Relaxed structures from a DFT study of the reaction SiMe3(NMe2) → SiMe3* + NMe2* (dissociative adsorption) on bare Au(111)

They can include metastable forms and reference structures, such as a clean host or a free molecule. Learned potentials proposed many of the starting structures, and made any amorphous part.

A slab (Au64), relaxed in r2SCAN+rVV10 with the first 32 atoms held:
64
Lattice="11.5975 0 0 -5.7987 10.0437 0 0 0 27.5" pbc="T T F"
Au 0 1.674 6
Au 2.899 1.674 6
Au 5.799 1.674 6
Au 8.698 1.674 6
Au -1.45 4.185 6
Au 1.45 4.185 6
Au 4.349 4.185 6
Au 7.248 4.185 6
Au -2.899 6.696 6
Au 0 6.696 6
Au 2.899 6.696 6
Au 5.799 6.696 6
Au -4.349 9.207 6
Au -1.45 9.207 6
Au 1.45 9.207 6
Au 4.349 9.207 6
Au 1.45 0.837 8.367
Au 4.349 0.837 8.367
Au 7.248 0.837 8.367
Au 10.148 0.837 8.367
Au 0 3.348 8.367
Au 2.899 3.348 8.367
Au 5.799 3.348 8.367
Au 8.698 3.348 8.367
Au -1.45 5.859 8.367
Au 1.45 5.859 8.367
Au 4.349 5.859 8.367
Au 7.248 5.859 8.367
Au -2.899 8.37 8.367
Au 0 8.37 8.367
Au 2.899 8.37 8.367
Au 5.799 8.37 8.367
Au 2.89 0.005 10.718
Au 5.787 0.005 10.717
Au 8.687 0.004 10.717
Au 11.587 0.009 10.717
Au 1.44 2.517 10.715
Au 4.339 2.514 10.717
Au 7.236 2.516 10.718
Au 10.133 2.516 10.716
Au -0.01 5.024 10.717
Au 2.89 5.029 10.715
Au 5.789 5.028 10.717
Au 8.686 5.03 10.718
Au -1.461 7.538 10.718
Au 1.438 7.538 10.717
Au 4.342 7.541 10.716
Au 7.24 7.539 10.716
Au -0.014 1.683 13.107
Au 2.885 1.681 13.108
Au 5.784 1.68 13.111
Au 8.684 1.678 13.11
Au -1.464 4.189 13.11
Au 1.437 4.193 13.105
Au 4.337 4.193 13.106
Au 7.236 4.188 13.109
Au -2.913 6.701 13.11
Au -0.014 6.702 13.108
Au 2.888 6.705 13.102
Au 5.79 6.704 13.106
Au -4.363 9.213 13.109
Au -1.465 9.212 13.11
Au 1.432 9.215 13.109
Au 4.335 9.215 13.105

A slab (Au64C5H15NSi), relaxed in r2SCAN+rVV10 with the first 32 atoms held:
86
Lattice="11.5975 0 0 -5.7987 10.0437 0 0 0 27.5" pbc="T T F"
Au 0 1.674 6
Au 2.899 1.674 6
Au 5.799 1.674 6
Au 8.698 1.674 6
Au -1.45 4.185 6
Au 1.45 4.185 6
Au 4.349 4.185 6
Au 7.248 4.185 6
Au -2.899 6.696 6
Au 0 6.696 6
Au 2.899 6.696 6
Au 5.799 6.696 6
Au -4.349 9.207 6
Au -1.45 9.207 6
Au 1.45 9.207 6
Au 4.349 9.207 6
Au 1.45 0.837 8.367
Au 4.349 0.837 8.367
Au 7.248 0.837 8.367
Au 10.148 0.837 8.367
Au 0 3.348 8.367
Au 2.899 3.348 8.367
Au 5.799 3.348 8.367
Au 8.698 3.348 8.367
Au -1.45 5.859 8.367
Au 1.45 5.859 8.367
Au 4.349 5.859 8.367
Au 7.248 5.859 8.367
Au -2.899 8.37 8.367
Au 0 8.37 8.367
Au 2.899 8.37 8.367
Au 5.799 8.37 8.367
Au 2.886 0.007 10.716
Au 5.789 0.006 10.717
Au 8.693 0.001 10.706
Au 11.585 0.003 10.709
Au -1.459 2.536 10.747
Au 1.442 2.516 10.711
Au 4.338 2.517 10.718
Au 7.234 2.515 10.707
Au -2.896 5.017 10.746
Au -0.028 5.014 10.743
Au 2.892 5.03 10.709
Au 5.789 5.031 10.712
Au -1.459 7.542 10.707
Au 1.445 7.534 10.708
Au 4.339 7.537 10.716
Au 7.234 7.537 10.708
Au -0.006 1.667 13.083
Au 2.888 1.681 13.117
Au 5.778 1.677 13.116
Au 8.669 1.661 13.068
Au 1.455 4.193 13.083
Au 4.335 4.192 13.118
Au 7.212 4.181 13.091
Au -2.921 6.729 13.076
Au 0.001 6.713 13.072
Au 2.892 6.704 13.115
Au 5.78 6.704 13.11
Au -4.364 9.216 13.117
Au -1.465 9.224 13.107
Au 1.435 9.209 13.107
Au 4.337 9.209 13.112
Au -1.482 4.215 13.245
H 7.698 5.752 15.434
H -0.715 6.959 15.416
H 9.657 1.924 15.565
H 0.279 2.713 15.565
H 8.301 2.988 15.959
N -1.401 3.923 15.956
H 0.659 4.393 15.961
C 9.339 2.758 16.202
C -0.003 3.558 16.204
C 7.895 5.72 16.51
C -0.792 6.783 16.496
H 7.22 4.981 16.949
Si -1.918 5.355 16.89
H 0.22 6.636 16.881
H 7.623 6.698 16.916
H -1.185 7.702 16.94
H 9.398 2.417 17.246
H 0.166 3.257 17.248
C -1.769 4.979 18.721
H 9.2 4.14 19.027
H -0.741 4.761 19.02
H -2.095 5.852 19.294

A slab (Au64C5H15NSi), relaxed in r2SCAN+rVV10 with the first 32 atoms held:
86
Lattice="11.5975 0 0 -5.7987 10.0437 0 0 0 27.5" pbc="T T F"
Au 0 1.674 6
Au 2.899 1.674 6
Au 5.799 1.674 6
Au 8.698 1.674 6
Au -1.45 4.185 6
Au 1.45 4.185 6
Au 4.349 4.185 6
Au 7.248 4.185 6
Au -2.899 6.696 6
Au 0 6.696 6
Au 2.899 6.696 6
Au 5.799 6.696 6
Au -4.349 9.207 6
Au -1.45 9.207 6
Au 1.45 9.207 6
Au 4.349 9.207 6
Au 1.45 0.837 8.367
Au 4.349 0.837 8.367
Au 7.248 0.837 8.367
Au 10.148 0.837 8.367
Au 0 3.348 8.367
Au 2.899 3.348 8.367
Au 5.799 3.348 8.367
Au 8.698 3.348 8.367
Au -1.45 5.859 8.367
Au 1.45 5.859 8.367
Au 4.349 5.859 8.367
Au 7.248 5.859 8.367
Au -2.899 8.37 8.367
Au 0 8.37 8.367
Au 2.899 8.37 8.367
Au 5.799 8.37 8.367
Au 2.887 0.004 10.719
Au 5.787 0.001 10.715
Au 8.694 0.003 10.709
Au 11.586 0.003 10.712
Au -1.457 2.536 10.748
Au 1.44 2.512 10.71
Au 4.336 2.516 10.715
Au 7.236 2.513 10.706
Au -2.889 5.021 10.746
Au -0.028 5.017 10.747
Au 2.89 5.033 10.704
Au 5.787 5.034 10.707
Au -1.462 7.541 10.711
Au 1.445 7.537 10.707
Au 4.341 7.541 10.717
Au 7.236 7.537 10.712
Au -0.003 1.663 13.093
Au 2.887 1.677 13.116
Au 5.774 1.673 13.103
Au 8.671 1.665 13.08
Au 1.458 4.195 13.068
Au 4.333 4.192 13.106
Au 7.213 4.195 13.06
Au -2.923 6.722 13.097
Au -0.001 6.722 13.071
Au 2.893 6.708 13.113
Au 5.78 6.71 13.117
Au -4.363 9.212 13.124
Au -1.466 9.216 13.117
Au 1.438 9.216 13.109
Au 4.338 9.21 13.117
Au -1.487 4.182 13.25
H 7.052 3.674 15.488
H -0.336 6.22 15.544
H 9.301 1.44 15.554
H 0.881 4.202 15.554
H 0.098 2.653 15.883
N -1.19 4.33 15.928
H -2.042 6.266 15.996
H 7.454 5.275 16.115
C 0.117 3.706 16.166
C -1.092 5.768 16.199
C 7.443 4.211 16.361
C 9.211 1.703 16.615
Si 9.105 3.543 16.867
H 8.298 1.228 16.985
H 10.057 1.253 17.141
H 0.429 3.793 17.218
H 6.723 4.066 17.172
H -0.794 5.968 17.239
C -2.232 3.933 18.683
H -2.401 4.989 18.905
H -1.232 3.668 19.033
H 8.65 3.358 19.278

A slab (Au64C5H15NSi), relaxed in r2SCAN+rVV10 with the first 32 atoms held:
86
Lattice="11.5975 0 0 -5.7987 10.0437 0 0 0 27.5" pbc="T T F"
Au 0 1.674 6
Au 2.899 1.674 6
Au 5.799 1.674 6
Au 8.698 1.674 6
Au -1.45 4.185 6
Au 1.45 4.185 6
Au 4.349 4.185 6
Au 7.248 4.185 6
Au -2.899 6.696 6
Au 0 6.696 6
Au 2.899 6.696 6
Au 5.799 6.696 6
Au -4.349 9.207 6
Au -1.45 9.207 6
Au 1.45 9.207 6
Au 4.349 9.207 6
Au 1.45 0.837 8.367
Au 4.349 0.837 8.367
Au 7.248 0.837 8.367
Au 10.148 0.837 8.367
Au 0 3.348 8.367
Au 2.899 3.348 8.367
Au 5.799 3.348 8.367
Au 8.698 3.348 8.367
Au -1.45 5.859 8.367
Au 1.45 5.859 8.367
Au 4.349 5.859 8.367
Au 7.248 5.859 8.367
Au -2.899 8.37 8.367
Au 0 8.37 8.367
Au 2.899 8.37 8.367
Au 5.799 8.37 8.367
Au 2.886 0.005 10.718
Au 5.787 0.004 10.715
Au 8.695 0.002 10.707
Au 11.586 0.003 10.712
Au -1.454 2.539 10.744
Au 1.441 2.513 10.712
Au 4.334 2.519 10.715
Au 7.234 2.516 10.706
Au -2.893 5.02 10.749
Au -0.027 5.018 10.747
Au 2.892 5.032 10.708
Au 5.787 5.034 10.709
Au -1.463 7.542 10.709
Au 1.447 7.536 10.703
Au 4.342 7.54 10.717
Au 7.234 7.537 10.712
Au -0.005 1.664 13.096
Au 2.885 1.678 13.118
Au 5.771 1.677 13.103
Au 8.68 1.665 13.058
Au 1.457 4.194 13.074
Au 4.334 4.193 13.115
Au 7.207 4.19 13.08
Au -2.924 6.725 13.093
Au 0 6.725 13.063
Au 2.894 6.707 13.113
Au 5.78 6.709 13.119
Au -4.363 9.214 13.123
Au -1.466 9.22 13.115
Au 1.438 9.216 13.102
Au 4.34 9.21 13.119
Au -1.49 4.188 13.247
H 7.92 1.984 15.47
H 0.83 3.944 15.539
H 7.402 5.131 15.554
H -0.11 6.104 15.558
N -1.206 4.341 15.922
H -1.83 6.362 15.876
H -0.119 2.526 15.994
H 9.444 1.376 16.126
C 0.024 3.59 16.195
C -0.961 5.768 16.163
C 8.57 1.992 16.352
C 7.561 4.893 16.612
Si 8.995 3.733 16.859
H 6.642 4.426 16.977
H 7.691 5.835 17.149
H 8.02 1.5 17.159
H 0.358 3.719 17.234
H -0.716 5.97 17.217
C -2.133 3.714 18.675
H -1.368 2.966 18.894
H -1.772 4.682 19.027
H 8.583 3.46 19.269

A slab (Au64C5H15NSi), relaxed in r2SCAN+rVV10 with the first 32 atoms held:
86
Lattice="11.5975 0 0 -5.7987 10.0437 0 0 0 27.5" pbc="T T F"
Au 0 1.674 6
Au 2.899 1.674 6
Au 5.799 1.674 6
Au 8.698 1.674 6
Au -1.45 4.185 6
Au 1.45 4.185 6
Au 4.349 4.185 6
Au 7.248 4.185 6
Au -2.899 6.696 6
Au 0 6.696 6
Au 2.899 6.696 6
Au 5.799 6.696 6
Au -4.349 9.207 6
Au -1.45 9.207 6
Au 1.45 9.207 6
Au 4.349 9.207 6
Au 1.45 0.837 8.367
Au 4.349 0.837 8.367
Au 7.248 0.837 8.367
Au 10.148 0.837 8.367
Au 0 3.348 8.367
Au 2.899 3.348 8.367
Au 5.799 3.348 8.367
Au 8.698 3.348 8.367
Au -1.45 5.859 8.367
Au 1.45 5.859 8.367
Au 4.349 5.859 8.367
Au 7.248 5.859 8.367
Au -2.899 8.37 8.367
Au 0 8.37 8.367
Au 2.899 8.37 8.367
Au 5.799 8.37 8.367
Au 2.887 0.006 10.716
Au 5.789 0.005 10.717
Au 8.691 0.003 10.708
Au 11.583 0.003 10.707
Au -1.462 2.537 10.75
Au 1.442 2.515 10.705
Au 4.338 2.517 10.717
Au 7.233 2.513 10.705
Au -2.893 5.018 10.748
Au -0.031 5.017 10.746
Au 2.892 5.034 10.705
Au 5.79 5.032 10.709
Au -1.457 7.543 10.707
Au 1.442 7.536 10.709
Au 4.336 7.541 10.714
Au 7.235 7.539 10.706
Au -0.001 1.669 13.076
Au 2.889 1.679 13.116
Au 5.775 1.677 13.12
Au 8.663 1.665 13.078
Au 1.459 4.191 13.064
Au 4.335 4.195 13.112
Au 7.211 4.176 13.08
Au -2.924 6.73 13.075
Au -0.002 6.717 13.087
Au 2.89 6.707 13.115
Au 5.777 6.71 13.102
Au -4.366 9.216 13.116
Au -1.465 9.224 13.11
Au 1.434 9.21 13.113
Au 4.333 9.215 13.113
Au -1.486 4.214 13.254
H 7.426 5.682 15.447
H 10.433 1.897 15.548
H -1.314 7.079 15.516
H 0.7 3.32 15.559
N -1.271 3.97 15.921
H 0.546 5.051 15.888
H 8.822 2.483 15.972
C 9.885 2.596 16.19
C 0.173 4.064 16.166
H 7.203 4.142 16.278
C 7.606 5.151 16.386
C -1.436 6.859 16.582
Si -2.192 5.182 16.861
H -2.093 7.631 16.994
H -0.46 6.964 17.06
H 10.07 2.305 17.234
H 0.425 3.869 17.219
H 7.022 5.656 17.161
C -2.06 4.745 18.68
H 9.015 3.817 18.92
H -1.025 4.647 19.015
H -2.519 5.54 19.273

A slab (Au64C5H15NSi), relaxed in r2SCAN+rVV10 with the first 32 atoms held:
86
Lattice="11.5975 0 0 -5.7987 10.0437 0 0 0 27.5" pbc="T T F"
Au 0 1.674 6
Au 2.899 1.674 6
Au 5.799 1.674 6
Au 8.698 1.674 6
Au -1.45 4.185 6
Au 1.45 4.185 6
Au 4.349 4.185 6
Au 7.248 4.185 6
Au -2.899 6.696 6
Au 0 6.696 6
Au 2.899 6.696 6
Au 5.799 6.696 6
Au -4.349 9.207 6
Au -1.45 9.207 6
Au 1.45 9.207 6
Au 4.349 9.207 6
Au 1.45 0.837 8.367
Au 4.349 0.837 8.367
Au 7.248 0.837 8.367
Au 10.148 0.837 8.367
Au 0 3.348 8.367
Au 2.899 3.348 8.367
Au 5.799 3.348 8.367
Au 8.698 3.348 8.367
Au -1.45 5.859 8.367
Au 1.45 5.859 8.367
Au 4.349 5.859 8.367
Au 7.248 5.859 8.367
Au -2.899 8.37 8.367
Au 0 8.37 8.367
Au 2.899 8.37 8.367
Au 5.799 8.37 8.367
Au -0.022 0.036 10.749
Au 2.887 0.002 10.698
Au 5.795 0.007 10.711
Au 8.692 0.02 10.705
Au 4.349 2.519 10.697
Au 7.261 2.518 10.708
Au -0.03 5.011 10.737
Au 2.884 5.017 10.707
Au 5.798 5.019 10.714
Au 8.704 5 10.718
Au -1.453 7.526 10.708
Au 1.437 7.528 10.713
Au 4.336 7.528 10.696
Au 7.228 7.529 10.692
Au 1.411 2.506 10.758
Au -1.414 2.533 10.874
Au 2.944 1.675 13.045
Au 4.281 9.149 13.05
Au 5.783 1.675 13.122
Au 8.622 1.655 13.114
Au 1.445 4.203 13.082
Au 4.331 4.19 13.112
Au 7.196 4.185 13.106
Au -2.949 6.731 13.052
Au -0.006 6.722 13.112
Au 2.874 6.681 13.116
Au 5.761 6.688 13.108
Au -4.345 9.175 13.065
Au -1.456 9.214 13.102
Au 1.413 9.198 13.115
Au -0.018 1.609 13.288
Au -1.516 4.272 13.31
N 0.166 1.364 15.374
H 2.061 2.264 15.54
H 10.021 0.2 15.58
H 2.087 0.497 15.744
Si -1.716 4.684 15.685
H 5.729 9.321 15.792
C 1.498 1.413 15.932
H -3.633 6.296 15.868
H -2.085 7.16 15.867
C 11.043 0.255 15.963
H 0.609 3.894 16.05
H 9.358 2.29 16.083
H 7.879 3.266 16.059
H 0.535 5.665 16.051
C -2.596 6.257 16.208
C 8.921 3.24 16.385
C 0.023 4.754 16.37
H 1.422 1.524 17.025
H 10.994 0.404 17.053
H -2.603 6.27 17.305
H 8.943 3.3 17.48
H -0.027 4.75 17.465

A slab (Au64C5H15NSi), relaxed in r2SCAN+rVV10 with the first 32 atoms held:
86
Lattice="11.5975 0 0 -5.7987 10.0437 0 0 0 27.5" pbc="T T F"
Au 0 1.674 6
Au 2.899 1.674 6
Au 5.799 1.674 6
Au 8.698 1.674 6
Au -1.45 4.185 6
Au 1.45 4.185 6
Au 4.349 4.185 6
Au 7.248 4.185 6
Au -2.899 6.696 6
Au 0 6.696 6
Au 2.899 6.696 6
Au 5.799 6.696 6
Au -4.349 9.207 6
Au -1.45 9.207 6
Au 1.45 9.207 6
Au 4.349 9.207 6
Au 1.45 0.837 8.367
Au 4.349 0.837 8.367
Au 7.248 0.837 8.367
Au 10.148 0.837 8.367
Au 0 3.348 8.367
Au 2.899 3.348 8.367
Au 5.799 3.348 8.367
Au 8.698 3.348 8.367
Au -1.45 5.859 8.367
Au 1.45 5.859 8.367
Au 4.349 5.859 8.367
Au 7.248 5.859 8.367
Au -2.899 8.37 8.367
Au 0 8.37 8.367
Au 2.899 8.37 8.367
Au 5.799 8.37 8.367
Au -0.021 0.038 10.748
Au 2.887 0.003 10.698
Au 5.796 0.009 10.711
Au 8.692 0.023 10.704
Au 4.35 2.521 10.696
Au 7.262 2.52 10.707
Au -0.03 5.013 10.737
Au 2.884 5.018 10.707
Au 5.798 5.021 10.713
Au 8.704 5.001 10.718
Au -1.453 7.528 10.707
Au 1.437 7.53 10.713
Au 4.335 7.53 10.695
Au 7.227 7.53 10.691
Au 1.413 2.508 10.759
Au -1.413 2.535 10.874
Au 2.945 1.676 13.044
Au -2.949 6.734 13.05
Au 4.282 9.151 13.049
Au 5.784 1.678 13.122
Au 8.621 1.657 13.113
Au 1.444 4.205 13.084
Au 4.331 4.193 13.11
Au 7.195 4.189 13.105
Au -0.007 6.724 13.112
Au 2.874 6.684 13.116
Au 5.761 6.692 13.107
Au -4.344 9.178 13.065
Au -1.454 9.217 13.102
Au 1.415 9.2 13.115
Au -0.017 1.611 13.287
Au -1.518 4.275 13.313
N 0.165 1.371 15.373
H 2.053 2.285 15.538
H 10.028 0.195 15.574
Si -1.737 4.688 15.687
H 2.09 0.519 15.756
H 5.742 9.331 15.809
C 1.495 1.433 15.935
H 7.931 6.284 15.86
H -2.126 7.161 15.86
C 11.046 0.262 15.966
H 0.517 5.668 16.045
H 9.353 2.291 16.089
H 7.866 3.255 16.057
H 0.58 3.897 16.094
C -2.63 6.255 16.202
C 8.907 3.239 16.387
C -0.004 4.77 16.384
H 1.415 1.553 17.027
H 10.986 0.42 17.054
H -2.639 6.271 17.3
H 8.925 3.301 17.481
H -0.065 4.797 17.479

A slab (Au64C5H15NSi), relaxed in r2SCAN+rVV10 with the first 32 atoms held:
86
Lattice="11.5975 0 0 -5.7987 10.0437 0 0 0 27.5" pbc="T T F"
Au 0 1.674 6
Au 2.899 1.674 6
Au 5.799 1.674 6
Au 8.698 1.674 6
Au -1.45 4.185 6
Au 1.45 4.185 6
Au 4.349 4.185 6
Au 7.248 4.185 6
Au -2.899 6.696 6
Au 0 6.696 6
Au 2.899 6.696 6
Au 5.799 6.696 6
Au -4.349 9.207 6
Au -1.45 9.207 6
Au 1.45 9.207 6
Au 4.349 9.207 6
Au 1.45 0.837 8.367
Au 4.349 0.837 8.367
Au 7.248 0.837 8.367
Au 10.148 0.837 8.367
Au 0 3.348 8.367
Au 2.899 3.348 8.367
Au 5.799 3.348 8.367
Au 8.698 3.348 8.367
Au -1.45 5.859 8.367
Au 1.45 5.859 8.367
Au 4.349 5.859 8.367
Au 7.248 5.859 8.367
Au -2.899 8.37 8.367
Au 0 8.37 8.367
Au 2.899 8.37 8.367
Au 5.799 8.37 8.367
Au 2.871 0.001 10.708
Au 8.716 0.018 10.711
Au 11.58 0.024 10.719
Au 1.417 2.498 10.735
Au 4.319 2.507 10.716
Au 7.244 2.486 10.678
Au -0.042 5.005 10.736
Au 2.871 5.023 10.706
Au 5.76 5.035 10.68
Au -1.482 7.511 10.729
Au 1.473 7.553 10.667
Au 4.359 7.555 10.708
Au -0.015 10.033 10.705
Au 8.692 5.004 10.775
Au -4.329 7.503 10.776
Au -1.431 2.544 10.853
Au 7.064 4.097 12.971
Au 0.092 6.756 12.961
Au 5.717 1.623 13.12
Au 8.601 1.649 13.106
Au 2.871 1.657 13.124
Au 1.42 4.191 13.087
Au 4.251 4.161 13.124
Au 2.898 6.698 13.122
Au 5.7 6.667 13.117
Au -4.388 9.206 13.086
Au -1.479 9.196 13.08
Au 1.436 9.227 13.111
Au 4.307 9.19 13.127
Au -3.045 6.727 13.22
Au -0.02 1.625 13.308
Au -1.492 4.117 13.292
N -2.261 5.517 14.909
H 7.557 4.403 15.233
H -0.45 6.593 15.179
Si 0.098 1.404 15.696
C 8.302 4.98 15.792
C -1.295 6.206 15.76
H 9.452 0.387 16.041
H 9.33 2.145 16
H 0.487 3.848 16.001
H 6.359 9.009 15.98
H -3.73 9.937 15.973
H 2.006 2.955 16.058
H 7.779 5.791 16.316
H -1.766 7.054 16.275
C -4.77 9.94 16.308
C 9.942 1.312 16.353
C 0.957 2.931 16.362
H 8.75 4.319 16.547
H -0.897 5.523 16.522
H 9.966 1.338 17.449
H -4.775 9.958 17.405
H 0.914 2.924 17.458

A slab (Au64C5H15NSi), relaxed in r2SCAN+rVV10 with the first 32 atoms held:
86
Lattice="11.5975 0 0 -5.7987 10.0437 0 0 0 27.5" pbc="T T F"
Au 0 1.674 6
Au 2.899 1.674 6
Au 5.799 1.674 6
Au 8.698 1.674 6
Au -1.45 4.185 6
Au 1.45 4.185 6
Au 4.349 4.185 6
Au 7.248 4.185 6
Au -2.899 6.696 6
Au 0 6.696 6
Au 2.899 6.696 6
Au 5.799 6.696 6
Au -4.349 9.207 6
Au -1.45 9.207 6
Au 1.45 9.207 6
Au 4.349 9.207 6
Au 1.45 0.837 8.367
Au 4.349 0.837 8.367
Au 7.248 0.837 8.367
Au 10.148 0.837 8.367
Au 0 3.348 8.367
Au 2.899 3.348 8.367
Au 5.799 3.348 8.367
Au 8.698 3.348 8.367
Au -1.45 5.859 8.367
Au 1.45 5.859 8.367
Au 4.349 5.859 8.367
Au 7.248 5.859 8.367
Au -2.899 8.37 8.367
Au 0 8.37 8.367
Au 2.899 8.37 8.367
Au 5.799 8.37 8.367
Au 1.413 2.502 10.728
Au 4.329 2.513 10.705
Au 7.217 2.53 10.678
Au -0.041 4.999 10.734
Au 2.925 5.039 10.665
Au 5.817 5.038 10.711
Au -1.483 7.52 10.733
Au 1.433 7.518 10.703
Au 4.37 7.542 10.706
Au 7.255 7.516 10.718
Au -2.917 10.03 10.707
Au -0.025 10.031 10.715
Au 2.887 10.015 10.68
Au -0.018 0.044 10.775
Au 10.122 2.524 10.774
Au -2.869 5.03 10.854
Au 8.521 1.577 12.971
Au 1.546 4.244 12.96
Au 5.708 1.64 13.127
Au 2.878 1.667 13.086
Au 7.16 4.131 13.117
Au 4.353 4.177 13.118
Au -0.013 6.672 13.072
Au 2.896 6.711 13.113
Au 5.754 6.686 13.123
Au 1.377 9.148 13.115
Au -4.381 9.191 13.086
Au -1.483 9.201 13.123
Au 4.276 9.163 13.112
Au -0.032 1.57 13.217
Au -1.564 4.193 13.293
Au -2.959 6.726 13.308
N -0.714 2.845 14.908
H 9.054 1.816 15.234
H 1.095 3.926 15.178
Si -3.063 6.955 15.697
C 9.92 2.189 15.791
C 0.35 3.369 15.76
H 8.076 4.522 16.01
H -0.715 6.157 15.976
H -0.798 7.916 16.046
H 6.604 8.513 15.982
H -3.464 9.405 15.97
H 6.584 5.459 16.066
H 10.383 1.338 16.307
H 0.87 2.553 16.279
C -1.306 6.997 16.347
C -3.951 8.488 16.308
C 7.634 5.454 16.367
H -0.064 4.048 16.517
H 9.558 2.893 16.553
H -1.324 6.953 17.442
H -3.936 8.477 17.405
H 7.679 5.465 17.463
